Relaxed surfaces of Hg3Ti4Re4V2Nb2 (Cmmm)

Miller indices refer to the conventional cell with roughly a = 4.4 Å, b = 50.7 Å, c = 4.4 Å. A slab's termination, or an adsorbate's site, needn't be the most stable one. Unless it was free, the lattice is the bulk crystal's, which may come from another functional.

A (010) slab (6 Hg, 4 Nb, 8 Re, 8 Ti and 4 V atoms), relaxed in r2SCAN:
30
Lattice="4.4057 0 0 0 4.417 0 0 0 38.086" pbc="T T F"
Hg 2.203 0 7.436
Hg 0 2.209 7.429
Ti 0 0 9.384
Ti 2.203 2.209 9.361
Re 2.203 0 10.907
Re 0 2.209 10.899
V 0 0 12.394
Nb 2.203 2.209 12.428
Nb 2.203 0 14.077
V 0 2.209 14.114
Re 0 0 15.601
Re 2.203 2.209 15.595
Ti 2.203 0 17.129
Ti 0 2.209 17.111
Hg 0 0 19.043
Hg 2.203 2.209 19.043
Ti 2.203 0 20.957
Ti 0 2.209 20.975
Re 0 0 22.485
Re 2.203 2.209 22.491
Nb 2.203 0 24.009
V 0 2.209 23.972
V 0 0 25.692
Nb 2.203 2.209 25.658
Re 2.203 0 27.179
Re 0 2.209 27.187
Ti 0 0 28.702
Ti 2.203 2.209 28.725
Hg 2.203 0 30.65
Hg 0 2.209 30.657

A (010) slab with H added as an adsorbate (1 H, 12 Hg, 8 Nb, 16 Re, 16 Ti and 8 V atoms), relaxed in r2SCAN with the first 32 atoms held:
61
Lattice="4.4057 4.417 0 -4.4057 4.417 0 0 0 38.086" pbc="T T F"
Hg 0 2.209 6.179
Hg -2.203 4.417 6.186
Hg 2.203 4.417 6.186
Hg 0 6.626 6.179
Ti 0 0 8.134
Ti -2.203 2.209 8.111
Ti 2.203 2.209 8.111
Ti 0 4.417 8.134
Re 0 2.209 9.649
Re 0 6.626 9.649
Re -2.203 4.417 9.657
Re 2.203 4.417 9.657
V 0 0 11.144
V 0 4.417 11.144
Nb -2.203 2.209 11.178
Nb 2.203 2.209 11.178
Nb -2.203 4.417 12.827
Nb 2.203 4.417 12.827
V 0 2.209 12.864
V 0 6.626 12.864
Re -2.203 2.209 14.345
Re 2.203 2.209 14.345
Re 0 0 14.351
Re 0 4.417 14.351
Ti 0 2.209 15.861
Ti -2.203 4.417 15.879
Ti 2.203 4.417 15.879
Ti 0 6.626 15.861
Hg 0 0 17.793
Hg -2.203 2.209 17.793
Hg 2.203 2.209 17.793
Hg 0 4.417 17.793
Ti 0.004 2.209 19.721
Ti -2.199 4.418 19.702
Ti 2.207 4.417 19.701
Ti 0.005 6.625 19.721
Re -2.196 2.208 21.234
Re -4.399 4.416 21.226
Re 0.007 4.416 21.227
Re -2.197 6.624 21.231
V 0.008 2.207 22.717
V 0.009 6.625 22.716
Nb -2.194 4.416 22.754
Nb 2.21 4.417 22.752
Nb -2.191 2.208 24.403
V -4.396 4.415 24.423
V 0.011 4.416 24.439
Nb -2.191 6.626 24.391
Re 0.015 2.207 25.927
Re -2.188 4.417 25.919
Re 2.211 4.418 25.92
Re 0.015 6.619 25.926
Ti -2.163 6.645 27.423
Ti 0.001 8.815 27.39
Ti -2.161 2.236 27.5
Ti -0.012 4.39 27.488
Hg 2.223 4.42 29.356
Hg 0.018 6.631 29.365
Hg -0.01 2.238 29.464
Hg -2.16 4.393 29.459
H -3.288 5.526 30.491

A (010) slab with H added as an adsorbate (1 H, 12 Hg, 8 Nb, 16 Re, 16 Ti and 8 V atoms), relaxed in r2SCAN with the first 32 atoms held:
61
Lattice="4.4057 4.417 0 -4.4057 4.417 0 0 0 38.086" pbc="T T F"
Hg 0 2.209 6.179
Hg -2.203 4.417 6.186
Hg 2.203 4.417 6.186
Hg 0 6.626 6.179
Ti 0 0 8.134
Ti -2.203 2.209 8.111
Ti 2.203 2.209 8.111
Ti 0 4.417 8.134
Re 0 2.209 9.649
Re 0 6.626 9.649
Re -2.203 4.417 9.657
Re 2.203 4.417 9.657
V 0 0 11.144
V 0 4.417 11.144
Nb -2.203 2.209 11.178
Nb 2.203 2.209 11.178
Nb -2.203 4.417 12.827
Nb 2.203 4.417 12.827
V 0 2.209 12.864
V 0 6.626 12.864
Re -2.203 2.209 14.345
Re 2.203 2.209 14.345
Re 0 0 14.351
Re 0 4.417 14.351
Ti 0 2.209 15.861
Ti -2.203 4.417 15.879
Ti 2.203 4.417 15.879
Ti 0 6.626 15.861
Hg 0 0 17.793
Hg -2.203 2.209 17.793
Hg 2.203 2.209 17.793
Hg 0 4.417 17.793
Ti 0 2.209 19.721
Ti -2.203 4.417 19.7
Ti 2.203 4.417 19.7
Ti 0 6.626 19.721
Re -0.001 0 21.224
Re -2.203 2.208 21.229
Re 2.203 2.209 21.229
Re 0.001 4.417 21.224
V 0 2.209 22.713
Nb -2.203 4.417 22.745
Nb 2.203 4.417 22.75
V 0 6.626 22.713
Nb 2.203 2.22 24.392
V 0.012 4.417 24.426
V 4.394 4.417 24.426
Nb 2.203 6.614 24.392
Re 0 2.209 25.925
Re -2.203 4.417 25.879
Re 2.203 4.417 25.93
Re 0 6.626 25.925
Ti -4.336 4.417 27.442
Ti -0.07 4.417 27.442
Ti -2.203 2.274 27.461
Ti -2.203 6.56 27.461
Hg 2.203 4.417 29.313
Hg 0 2.209 29.42
Hg 0 6.626 29.42
Hg -2.203 4.417 29.807
H -2.203 4.417 31.502

A (010) slab with H added as an adsorbate (1 H, 12 Hg, 8 Nb, 16 Re, 16 Ti and 8 V atoms), relaxed in r2SCAN with the first 32 atoms held:
61
Lattice="4.4057 4.417 0 -4.4057 4.417 0 0 0 38.086" pbc="T T F"
Hg 0 2.209 6.179
Hg -2.203 4.417 6.186
Hg 2.203 4.417 6.186
Hg 0 6.626 6.179
Ti 0 0 8.134
Ti -2.203 2.209 8.111
Ti 2.203 2.209 8.111
Ti 0 4.417 8.134
Re 0 2.209 9.649
Re 0 6.626 9.649
Re -2.203 4.417 9.657
Re 2.203 4.417 9.657
V 0 0 11.144
V 0 4.417 11.144
Nb -2.203 2.209 11.178
Nb 2.203 2.209 11.178
Nb -2.203 4.417 12.827
Nb 2.203 4.417 12.827
V 0 2.209 12.864
V 0 6.626 12.864
Re -2.203 2.209 14.345
Re 2.203 2.209 14.345
Re 0 0 14.351
Re 0 4.417 14.351
Ti 0 2.209 15.861
Ti -2.203 4.417 15.879
Ti 2.203 4.417 15.879
Ti 0 6.626 15.861
Hg 0 0 17.793
Hg -2.203 2.209 17.793
Hg 2.203 2.209 17.793
Hg 0 4.417 17.793
Ti 0.001 2.211 19.721
Ti -2.202 4.419 19.702
Ti 2.204 4.42 19.702
Ti 0.001 6.628 19.721
Re 0.001 0.003 21.228
Re -2.202 2.212 21.234
Re 2.204 2.212 21.235
Re 0.002 4.42 21.228
V 0.002 2.212 22.716
V 0.001 6.63 22.718
Nb -2.202 4.422 22.753
Nb 2.204 4.42 22.756
V 0.003 0.007 24.431
Nb 2.212 2.218 24.403
V 0 4.418 24.43
Nb 2.196 6.623 24.394
Re 0.004 2.213 25.916
Re -2.202 4.424 25.911
Re 2.204 4.418 25.929
Re -0.002 6.63 25.939
Ti 0.049 0.053 27.414
Ti -0.037 4.383 27.412
Ti 2.213 2.229 27.528
Ti 2.2 6.621 27.455
Hg 2.152 4.516 29.326
Hg 0.096 6.578 29.325
Hg -0.06 2.18 29.383
Hg -2.232 4.362 29.374
H 2.634 2.647 29.654
